Relaxed surfaces of La2O (P4/mmm)

Miller indices refer to the conventional cell with roughly a = 3.7 Å, c = 5.1 Å. A slab's termination, or an adsorbate's site, needn't be the most stable one. Unless it was free, the lattice is the bulk crystal's, which may come from another functional.

A (321) slab (44 La and 22 O atoms), relaxed in r2SCAN:
66
Lattice="9.6848 0 0 2.9351 14.3023 0 0 0 26.6349" pbc="T T F"
La 6.62 4.493 8.066
La 7.956 11.766 8.093
La 6.191 0.571 8.401
La 7.686 7.753 8.491
O 5.516 6.527 8.708
O 6.855 13.679 8.742
O 7.336 2.489 8.814
La 2.73 1.469 9.063
La 4.219 8.565 9.163
La 3.515 4.997 9.501
La 4.873 12.135 9.513
O 1.476 3.392 9.861
O 2.94 10.555 9.859
La 9.786 5.479 10.23
La 11.1 12.549 10.198
La 9.059 1.939 10.362
La 10.616 9.051 10.449
O 6.981 0.424 10.748
O 8.489 7.647 10.689
La 5.682 2.752 11.139
La 7.147 9.904 11.135
La 6.308 6.262 11.299
La 7.715 13.449 11.304
O 4.212 4.734 11.792
O 5.623 11.95 11.781
La 2.143 3.261 12.369
La 2.869 6.87 12.36
La 3.585 10.426 12.393
La 4.289 14.005 12.456
O 9.718 1.794 12.777
O 11.187 8.958 12.86
La 7.612 0.369 13.331
La 8.364 3.947 13.317
La 9.117 7.526 13.304
La 9.832 11.098 13.317
O 8.477 13.239 13.775
O 7.01 6.1 13.858
La 5.69 8.192 14.179
La 6.394 11.771 14.242
La 4.174 1.025 14.275
La 4.9 4.633 14.266
O 2.831 3.161 14.843
O 4.355 10.247 14.854
La 0.736 1.633 15.335
La 2.264 8.748 15.331
La 1.362 5.143 15.496
La 2.832 12.293 15.5
O 8.24 0.248 15.945
O 9.747 7.47 15.887
La 9.047 13.146 16.186
La 7.67 5.956 16.273
La 6.942 2.416 16.405
La 8.563 9.648 16.437
O 5.568 4.502 16.774
O 7.039 11.642 16.776
La 3.529 2.898 17.134
La 5.106 10.062 17.122
La 5.76 13.632 17.472
La 4.314 6.425 17.572
O 9.393 5.405 17.821
O 1.528 1.367 17.927
O 3.124 8.518 17.893
La 9.043 0.142 18.144
La 10.538 7.324 18.234
La 11.708 10.431 18.542
La 10.108 3.402 18.569

A (102) slab (14 La and 7 O atoms), relaxed in r2SCAN with the first 11 atoms held:
21
Lattice="3.6744 0 0 0 8.9607 0 0 0 30.3576" pbc="T T F"
La 0 2.934 12.025
O 0 7.414 12.025
La 1.837 5.908 13.076
O 0 4.401 14.128
La 0 8.881 14.128
La 1.837 2.894 15.179
O 0 1.388 16.23
La 0 5.868 16.23
La 1.837 8.842 17.281
La 0 2.854 18.333
O 0 7.335 18.333
La 0 8.876 7.939
La 1.837 2.701 8.799
O 0 1.402 9.876
La 0 6.002 10.01
La 1.837 8.889 10.988
La 1.837 5.85 19.302
O 0 4.458 20.416
La 0 8.765 20.447
La 1.837 3.189 21.549
O 0 1.788 21.601

A (301) slab (40 La and 20 O atoms), relaxed in r2SCAN:
60
Lattice="7.3488 0 0 0 15.815 0 0 0 27.5528" pbc="T T F"
La 3.674 5.788 8.173
La 0 5.498 8.392
La 1.835 13.105 8.625
La 5.514 13.105 8.625
O 0 3.292 9.034
La 0 9.974 9.212
La 3.674 10.039 9.229
O 0 7.628 9.322
O 3.674 7.661 9.258
La 1.802 1.948 9.587
La 5.546 1.948 9.587
O 0 12.321 10.123
O 3.674 12.332 10.145
La 3.674 14.839 10.923
La 0 14.857 10.912
La 1.82 7.249 11.025
La 5.529 7.249 11.025
O 3.674 1.648 11.207
O 0 1.604 11.304
La 0 4.189 11.793
La 3.674 4.197 11.774
La 1.832 11.832 11.936
La 5.517 11.832 11.936
O 0 6.589 12.682
O 3.674 6.594 12.651
La 1.836 1.344 13.119
La 5.513 1.344 13.119
La 0 9.088 13.445
La 3.674 9.091 13.421
O 0 11.616 13.776
O 3.674 11.612 13.777
La 0 14.137 14.132
La 3.674 14.141 14.108
La 1.838 6.069 14.434
La 5.511 6.069 14.434
O 0 0.819 14.901
O 3.674 0.824 14.871
La 1.842 11.396 15.617
La 5.506 11.396 15.617
La 0 3.216 15.779
La 3.674 3.224 15.76
O 3.674 5.809 16.249
O 0 5.765 16.346
La 1.854 0.165 16.528
La 5.495 0.165 16.528
La 0 8.389 16.629
La 3.674 8.371 16.641
O 0 10.896 17.408
O 3.674 10.907 17.43
La 1.872 5.465 17.966
La 5.477 5.465 17.966
O 3.674 15.6 18.231
La 0 13.189 18.324
La 3.674 13.254 18.341
O 0 15.567 18.295
O 3.674 4.121 18.519
La 1.84 10.123 18.928
La 5.509 10.123 18.928
La 3.674 1.915 19.161
La 0 1.625 19.379

A (201) slab (36 La and 18 O atoms), relaxed in r2SCAN:
54
Lattice="3.6744 0 0 0 21.7864 0 0 0 31.2057" pbc="T T F"
La 0 0.77 7.705
La 1.837 18.968 8.767
O 0 2.566 8.957
La 1.837 8.05 8.957
La 0 4.926 9.202
La 0 15.966 9.358
O 0 13.7 9.579
La 1.837 12.493 10.281
O 0 18.272 10.308
O 0 7.128 10.366
La 1.837 1.929 10.626
La 0 20.627 11.268
La 0 9.505 11.451
O 0 12.03 12.04
La 1.837 6.443 12.103
La 1.837 17.558 12.077
O 0 1.209 12.226
La 0 14.547 12.818
La 0 3.558 13.149
O 0 16.867 13.839
O 0 5.948 13.852
La 1.837 11.543 13.855
La 1.837 0.553 14.008
La 0 8.438 14.633
La 0 19.288 14.701
O 0 10.902 15.538
La 1.837 5.381 15.603
La 1.837 16.274 15.603
O 0 21.647 15.667
La 0 13.261 16.504
La 0 2.325 16.572
La 1.837 10.21 17.198
O 0 4.814 17.354
O 0 15.681 17.367
La 1.837 21.006 17.35
La 0 7.204 18.057
La 0 18.002 18.387
O 0 9.553 18.979
La 1.837 4.32 19.103
La 1.837 14.991 19.129
O 0 20.518 19.166
La 0 1.257 19.755
La 0 11.922 19.938
La 1.837 8.833 20.579
O 0 3.635 20.839
O 0 14.276 20.897
La 1.837 20.056 20.925
O 0 18.849 21.627
La 0 16.583 21.848
La 0 5.837 22.003
La 1.837 2.713 22.249
O 0 8.197 22.249
La 1.837 13.581 22.439
La 0 9.993 23.501

A (101) slab (20 La and 10 O atoms), relaxed in r2SCAN:
30
Lattice="3.6744 0 0 0 12.6161 0 0 0 30.5734" pbc="T T F"
O 0 2.144 8.654
La 1.837 0.885 9.21
La 0 4.337 9.194
La 1.837 7.256 9.425
La 0 10.506 9.424
O 0 6.234 10.805
O 0 12.585 10.774
La 0 8.396 12.213
La 0 2.043 12.28
La 1.837 5.173 12.287
La 1.837 11.483 12.31
O 0 4.107 13.801
O 0 10.415 13.823
La 1.837 3.022 15.28
La 0 6.195 15.287
La 1.837 9.368 15.293
La 0 12.503 15.287
O 0 1.975 16.751
O 0 8.283 16.772
La 1.837 0.908 18.263
La 1.837 7.217 18.286
La 0 10.347 18.294
La 0 3.995 18.36
O 0 6.157 19.769
O 0 12.422 19.8
La 0 1.884 21.149
La 1.837 5.135 21.149
La 0 8.053 21.379
La 1.837 11.506 21.363
O 0 10.246 21.919

A (302) slab (20 La and 10 O atoms), relaxed in r2SCAN with the first 12 atoms held:
30
Lattice="3.6744 0 0 0 17.0475 0 0 0 27.2441" pbc="T T F"
O 0 5.356 11.688
La 0 13.88 11.688
La 1.837 10.774 12.241
La 0 7.669 12.793
O 0 16.193 12.793
La 1.837 4.564 13.346
La 0 1.459 13.898
O 0 9.982 13.898
La 1.837 15.401 14.451
O 0 3.772 15.003
La 0 12.296 15.003
La 1.837 9.19 15.556
La 1.837 1.722 8.106
La 0 15.761 8.173
La 1.837 12.27 9.038
La 0 9.385 9.436
O 0 0.745 9.473
La 1.837 5.795 10.081
O 0 11.557 10.579
La 0 2.935 10.794
La 1.837 16.914 11.147
La 0 6.17 16.209
O 0 14.491 16.265
La 1.837 3.068 16.671
O 0 8.384 17.056
La 0 16.705 17.322
O 0 1.909 17.408
La 1.837 13.511 17.836
La 0 10.078 18.587
O 0 12.345 18.58

A (103) slab (40 La and 20 O atoms), relaxed in r2SCAN:
60
Lattice="3.6744 0 0 0 24.3146 0 0 0 31.1369" pbc="T T F"
La 1.837 11.082 8.334
O 0 0.443 8.518
La 1.837 23.382 8.504
La 0 5.673 8.693
La 0 17.637 8.729
O 0 9.918 9.126
O 0 22.006 9.551
La 0 2.117 10.146
La 1.837 8.274 10.135
La 0 14.341 10.249
La 1.837 20.309 10.232
O 0 6.598 10.811
O 0 18.724 10.858
La 0 11.117 11.489
La 1.837 4.858 11.576
La 1.837 17.03 11.67
La 0 23.092 11.87
O 0 3.174 12.408
O 0 15.376 12.535
La 0 7.624 13.166
La 1.837 1.529 13.276
La 1.837 13.743 13.287
La 0 19.767 13.339
O 0 12.058 13.966
O 0 24.233 14.139
La 0 4.361 14.691
La 1.837 10.401 14.676
La 0 16.561 14.787
La 1.837 22.509 14.871
O 0 8.775 15.442
O 0 20.858 15.695
La 1.837 7.124 16.266
La 0 0.957 16.446
La 0 13.072 16.35
La 1.837 19.232 16.461
O 0 5.4 16.997
O 0 17.575 17.171
La 0 9.866 17.798
La 1.837 3.79 17.86
La 1.837 15.89 17.85
La 0 22.009 17.971
O 0 14.257 18.602
O 0 2.144 18.729
La 0 6.541 19.267
La 1.837 12.603 19.466
La 1.837 0.461 19.561
La 0 18.516 19.648
O 0 10.909 20.279
O 0 23.035 20.325
La 1.837 9.324 20.905
La 0 15.292 20.888
La 0 3.201 20.991
La 1.837 21.359 21.002
O 0 7.627 21.586
O 0 19.715 22.011
La 0 11.996 22.408
La 0 23.96 22.444
O 0 4.875 22.619
La 1.837 6.251 22.632
La 1.837 18.551 22.803

A (103) slab (20 La and 10 O atoms), relaxed in r2SCAN with the first 12 atoms held:
30
Lattice="3.6744 0 0 0 12.1573 0 0 0 30.362" pbc="T T F"
O 0 3.244 12.469
La 1.837 1.578 13.244
La 0 7.657 13.244
O 0 12.069 14.019
La 0 4.325 14.794
La 1.837 10.404 14.794
O 0 8.738 15.568
La 0 0.993 16.343
La 1.837 7.072 16.343
O 0 5.406 17.118
La 1.837 3.74 17.893
La 0 9.819 17.893
La 1.837 11.313 8.42
O 0 0.538 8.512
La 0 5.695 8.732
O 0 9.913 9.401
La 0 2.185 10.156
La 1.837 8.28 10.187
O 0 6.618 10.867
La 1.837 4.908 11.636
La 0 10.998 11.743
O 0 2.096 18.645
La 1.837 0.44 19.46
La 0 6.398 19.571
O 0 10.892 20.257
La 0 3.132 20.909
La 1.837 9.263 20.952
O 0 7.596 21.942
La 0 11.924 22.382
La 1.837 6.445 22.745
